Relaxed structures: amorphous Al54Hf27Y19 oxide

A learned potential made each cell by melting and quenching, and DFT then relaxed it at 0 K.

A cell of the glass, with its volume free (Al21Hf10O62Y7), relaxed in r2SCAN+rVV10:
100
Lattice="10.659 0 0 0 10.659 0 0 0 10.659" pbc="T T T"
O 5.719 5.737 0.084
O 9.716 7.946 0.296
O 0.592 10.549 0.539
Y 6.307 1.104 0.645
O 8.748 1.242 0.605
Al 7.276 4.811 0.553
O 9.154 3.911 0.763
O 3.258 7.208 0.881
Hf 9.264 9.878 0.851
O 0.53 5.646 1.358
Y 1.057 7.827 1.358
Al 3.791 9.009 1.372
O 4.696 10.521 1.494
O 2.609 1.54 1.708
Al 9.224 2.473 1.809
Y 1.717 3.892 1.917
Hf 4.831 6.152 1.906
O 5.341 8.115 1.925
O 7.621 9.695 1.969
Al 1.131 0.444 2.224
O 6.544 4.867 2.151
O 5.207 2.32 2.258
O 0.159 2.114 2.44
O 2.333 9.386 2.429
Al 4.1 1.033 2.655
O 10.39 9.721 2.654
O 3.373 5.115 2.771
O 7.863 2.492 2.919
Al 6.32 3.381 2.966
O 8.497 6.891 3.007
Hf 7.041 8.165 3.129
O 0.734 7.231 3.479
O 0.839 4.589 3.878
O 5.654 6.595 3.867
Hf 9.876 5.833 4.02
O 1.452 0.447 4.109
O 4.23 0.639 4.336
Hf 0.967 9.106 4.263
O 6.386 3.729 4.683
Y 2.39 6.028 4.676
Al 7.907 2.564 4.771
Y 0.367 2.586 4.913
O 9.037 4.054 4.858
O 7.492 9.033 4.929
O 9.244 1.302 5.009
O 2.654 2.624 5.025
O 2.585 8.241 5.095
O 6.833 1.104 5.219
Al 5.915 5.382 5.167
Al 2.655 0.84 5.407
Al 8.158 10.643 5.464
O 4.197 4.99 5.719
O 10.277 6.546 5.8
Al 5.264 0.566 5.919
O 7.267 6.148 6.032
Al 3.769 3.295 6.136
O 0.246 9.252 6.127
O 4.821 7.648 6.466
O 3.677 10.439 6.467
Hf 6.672 7.984 6.618
Al 3.436 8.726 6.571
O 1.213 1.144 6.664
O 4.911 2.123 6.677
O 0.347 3.718 6.738
O 2.085 6.2 6.905
Y 9.169 4.925 7.04
O 6.237 10.003 7.143
O 8.779 10.336 7.097
Al 10.56 0.054 7.359
Al 3.612 5.471 7.548
Hf 0.651 7.642 7.499
O 3.032 3.73 7.726
O 7.877 3.403 7.882
O 5.426 4.984 7.926
O 2.49 8.5 8.012
Hf 1.174 2.808 8.316
Al 7.522 10.402 8.33
O 9.567 6.889 8.39
O 10.159 1.484 8.57
Y 5.696 2.918 8.56
O 6.837 7.465 8.595
O 0.293 9.519 8.645
O 3.943 6.586 8.925
O 7.141 1.201 9.12
O 10.258 4.099 9.075
Al 5.638 6.248 9.101
O 2.165 1.105 9.234
Hf 8.748 2.623 9.502
O 1.178 6.898 9.632
Al 2.805 7.637 9.645
Al 8.409 7.67 9.578
O 8.079 9.436 9.713
Al 1.509 10.233 9.693
O 4.615 1.932 10.177
Hf 10.24 5.674 10.31
O 1.918 3.381 10.392
O 8.219 6.038 10.369
O 2.798 9.255 10.437
O 6.939 3.26 10.48
Al 2.952 1.941 10.565

A cell of the glass, with its volume free (Al21Hf11O64Y7), relaxed in r2SCAN+rVV10:
103
Lattice="10.766 0 0 0 10.766 0 0 0 10.766" pbc="T T T"
O 0.966 6.634 0.143
Al 8.247 1.767 0.169
O 6.889 0.561 0.445
O 7.777 3.549 0.352
O 0.556 9.679 0.411
Hf 2.086 8.423 0.455
Al 5.324 7.184 0.56
O 9.983 1.365 0.654
O 5.863 8.88 0.761
O 3.23 10.046 0.856
Al 3.552 3.357 1.058
O 2.003 4.277 1.067
Al 8.663 4.895 1.095
O 2.705 1.821 1.387
O 5.255 3.476 1.433
O 10.334 4.561 1.431
Al 10.255 10.554 1.493
Y 0.459 2.654 2.145
O 5.264 6.459 2.138
O 8.966 9.542 2.052
Hf 1.103 5.861 2.183
Al 3.248 0.334 2.306
O 2.365 7.526 2.34
Hf 6.903 10.449 2.347
O 7.972 1.483 2.462
O 5.002 0.417 2.624
O 10.199 6.925 2.616
O 0.604 0.429 2.669
O 7.977 5.215 2.682
Al 8.824 8.012 2.988
Al 3.834 6.803 3.067
O 7.089 8.492 3.127
Y 5.929 4.584 3.198
O 3.299 5.101 3.174
O 9.771 3.18 3.791
O 1.712 2.441 3.96
O 0.817 5.073 3.983
O 2.837 10.677 4.009
Hf 9.539 5.26 4.145
O 4.491 8.045 4.143
Hf 8.395 1.889 4.338
O 6.939 0.246 4.504
Al 6.252 7.835 4.489
O 9.549 0.17 4.586
O 8.701 7.17 4.57
Hf 0.862 0.639 4.722
O 4.647 3.304 4.675
Y 4.741 0.903 4.945
O 7.257 3.514 4.919
Hf 2.592 3.948 4.867
O 6.011 6.177 5.119
Y 2.938 8.759 5.517
O 3.127 5.952 5.625
Al 8.258 10.249 5.692
O 6.97 8.793 5.88
Al 5.881 3.496 5.997
O 9.61 5.292 6.14
O 1.314 10.039 6.095
O 0.128 1.649 6.272
Al 4.736 6.052 6.349
O 4.464 10.066 6.336
O 2.796 2.393 6.437
O 1.321 4.394 6.533
O 1.204 7.584 6.606
O 8.216 1.024 6.732
O 9.381 9.302 6.693
O 5.767 1.95 6.81
Y 8.557 7.239 6.786
Al 1.822 6.013 6.854
O 5.103 4.56 7.141
Al 1.121 2.772 7.233
O 4.356 7.548 7.215
Hf 5.767 9.113 7.578
Hf 0.359 9.149 7.705
Al 9.687 1.335 7.815
Al 9.678 4.599 7.768
O 10.184 3.009 8.011
Al 6.981 1.518 8.162
O 8.167 5.306 8.23
Y 4.085 2.661 8.296
O 2.685 6.02 8.421
O 6.996 7.66 8.403
O 0.205 0.261 8.539
O 6.29 10.711 8.626
O 9.955 7.773 8.664
O 0.113 5.26 8.946
Al 3.471 7.618 8.853
O 1.814 2.923 8.969
O 2.011 8.7 9.121
O 8.458 1.488 9.171
O 4.597 8.958 9.21
O 6.091 2.706 9.265
Al 7.449 6.315 9.422
O 3.739 0.895 9.549
Hf 1.941 4.789 9.825
Al 10.274 6.631 9.895
Y 1.679 0.708 10.108
O 3.901 3.992 10.155
O 6.123 5.761 10.429
Hf 5.193 10.472 10.386
Al 5.989 3.885 10.577
O 3.667 7.114 10.613
O 8.736 6.295 10.713

A cell of the glass, with its volume free (Al21Hf10O62Y7), relaxed in r2SCAN+rVV10:
100
Lattice="10.5706 0 0 0 10.5706 0 0 0 10.5706" pbc="T T T"
Al 10.487 6.527 0.296
O 5.967 5.542 0.378
O 4.003 7.183 0.676
O 3.584 4.65 1.018
O 1.519 6.292 0.976
O 6.356 0.173 1.153
Al 5.955 1.881 1.17
O 1.323 3.402 1.188
Al 10.125 3.501 1.188
O 9.538 5.209 1.181
Al 9.579 9.273 1.243
O 0.642 9.969 1.219
Al 2.553 2.124 1.412
O 9.69 7.56 1.553
Y 4.623 9.167 1.554
O 4.292 2.054 1.713
Hf 4.893 5.932 2.089
Al 2.066 4.872 2.159
O 9.32 2.767 2.525
O 8.975 9.922 2.737
O 2.012 1.154 2.824
O 6.472 2.383 2.772
Al 9.819 6.259 2.771
O 5.765 7.611 2.784
O 2.842 8.988 2.824
Al 1.481 10.085 2.791
O 0.507 4.993 3.137
Al 4.791 2.773 3.261
O 3.175 5.969 3.328
O 2.972 3.522 3.448
Y 8.072 1.231 3.563
O 5.54 4.557 3.563
Al 9.777 3.907 3.847
O 8.556 5.389 3.751
O 10.395 7.31 4.164
O 5.998 10.053 4.197
Al 9.516 9.159 4.269
Y 2.156 7.622 4.438
O 0.685 9.676 4.372
O 0.324 2.683 4.54
O 4.346 1.947 4.728
Al 7.068 4.522 4.706
Hf 6.253 8.214 4.681
Hf 2.193 1.853 4.811
O 8.229 8.062 4.798
O 8.329 3.202 4.982
Hf 3.709 4.562 5.132
O 8.92 0.081 5.263
Al 9.114 6.527 5.412
O 4.451 7.685 5.449
O 2.723 0.049 5.628
O 10.146 4.953 5.855
O 7.367 5.959 5.853
Y 4.851 0.161 6.002
O 5.519 4.346 5.994
O 2.649 3.276 6.234
O 2.721 5.902 6.206
Hf 10.084 2.979 6.344
O 0.891 1.432 6.608
O 6.509 1.516 6.589
O 1.875 8.112 6.657
Hf 1.053 9.959 6.727
O 9.795 7.207 6.942
O 6.635 9.188 6.859
Hf 8.003 0.219 7.052
Al 3.538 7.328 7.057
Al 6.319 5.415 7.154
O 8.917 2.01 7.646
Y 0.82 5.802 7.571
O 9.735 9.734 7.672
O 4.237 8.808 7.758
O 5.116 6.477 7.934
O 0.439 3.552 8.181
O 6.963 4.235 8.238
O 4.411 0.958 8.262
Al 5.919 8.194 8.257
Y 2.368 2.147 8.351
Hf 5.966 2.372 8.43
O 2.1 10.329 8.401
O 7.415 7.327 8.748
Hf 9.29 8.01 8.699
O 4.164 3.609 8.772
O 7.159 0.674 8.94
O 2.721 6.461 8.966
Al 3.836 9.964 9.006
Al 9.911 2.314 9.061
O 9.751 6.02 9.321
O 0.281 1.042 9.587
Hf 4.269 5.298 9.787
O 0.568 8.011 9.839
O 5.561 9.201 9.779
Y 7.858 4.881 10.112
Al 7.019 10.126 10.235
Al 1.448 10.467 10.204
O 9.172 3.127 10.346
O 6.376 2.794 10.358
O 2.911 9.261 10.439
O 8.573 9.327 10.375
O 2.643 1.237 10.481
Al 2.35 7.511 10.45

A cell of the glass, with its volume free (Al21Hf11O64Y7), relaxed in r2SCAN+rVV10:
103
Lattice="10.7142 0 0 0 10.7142 0 0 0 10.7142" pbc="T T T"
O 1.169 3.849 0.034
O 7.922 10.647 0.185
O 7.616 2.904 0.306
O 0.293 9.903 0.429
Al 2.057 10.202 0.361
Al 6.904 1.364 0.601
O 2.084 1.289 0.718
O 8.411 5.554 0.849
Y 3.65 3.561 0.891
Y 9.686 3.718 0.906
O 2.809 8.805 1.111
O 8.934 8.275 1.258
Y 1.968 6.816 1.629
Al 4.575 8.964 1.692
Al 7.666 9.739 1.747
O 6.327 8.565 1.953
Al 10.407 9.296 2.05
O 6.829 0.636 2.245
O 5.18 2.693 2.196
Al 1.276 1.468 2.273
O 10.335 2.052 2.263
O 3.168 5.058 2.654
O 5.958 5.464 2.66
Y 7.671 6.851 2.652
O 4.234 10.403 2.653
Al 5.236 1.043 2.864
O 0.699 5.452 2.943
O 9.044 10.08 2.945
O 0.991 10.539 2.854
O 2.263 2.697 2.955
O 8.102 3.545 2.985
O 0.417 7.946 2.969
O 3.846 7.532 3.225
Al 4.463 5.867 3.5
Al 1.774 4.23 3.648
Hf 6.219 3.676 3.674
Hf 9.414 2.47 3.934
Al 10.614 6.598 4.046
O 8.959 6.127 4.305
O 7.408 8.401 4.416
O 5.358 1.671 4.545
O 0.156 3.593 4.531
Al 1.061 10.315 4.568
Al 3.503 8.402 4.722
O 4.992 4.919 4.898
Hf 8.624 9.879 4.953
O 8.657 1.181 5.188
O 2.651 9.89 5.153
O 5.015 8.985 5.272
O 0.786 1.124 5.399
O 2.22 4.474 5.433
O 10.57 9.329 5.373
O 7.13 3.719 5.524
O 0.37 6.555 5.812
Hf 4.743 0.24 5.858
O 3.141 7.181 6.012
O 6.732 10.543 6.086
Hf 1.119 2.86 6.218
Al 1.915 5.917 6.401
Hf 6.605 8.305 6.352
Al 5.906 4.751 6.521
Y 8.873 5.362 6.471
O 3.055 1.801 6.636
O 6.703 6.337 6.554
O 8.529 8.668 6.653
Y 7.404 1.916 6.877
O 9.872 3.381 6.899
O 3.906 9.709 7.449
Y 1.846 0 7.476
O 4.475 4.295 7.541
Hf 10.33 8.342 7.46
Al 3.308 8.026 7.614
O 5.282 1.331 7.691
Al 4.016 2.621 7.9
O 7.071 4.089 7.938
O 1.629 8.356 7.867
O 10.573 10.347 7.99
O 2.035 5.397 8.122
O 0.961 2.252 8.199
O 9.706 6.532 8.176
O 6.212 9.024 8.307
O 8.626 1.426 8.522
Al 9.872 2.726 8.62
O 4.404 6.981 8.565
Al 3.945 5.269 9.032
Hf 4.874 10.452 9.241
O 9.301 8.727 9.285
O 3.195 2.823 9.438
Al 5.811 7.744 9.44
O 9.355 4.212 9.481
O 2.819 10.576 9.515
O 7.127 6.649 9.68
Hf 9.568 10.696 9.718
Al 1.356 5.344 9.787
Hf 7.181 4.536 9.896
Al 1.514 2.268 9.958
O 10.45 1.809 10.212
O 5.202 4.551 10.161
Hf 9.189 6.98 10.21
O 5.391 1.124 10.503
O 2.958 5.663 10.529
O 5.013 8.884 10.55
O 0.396 6.505 10.684
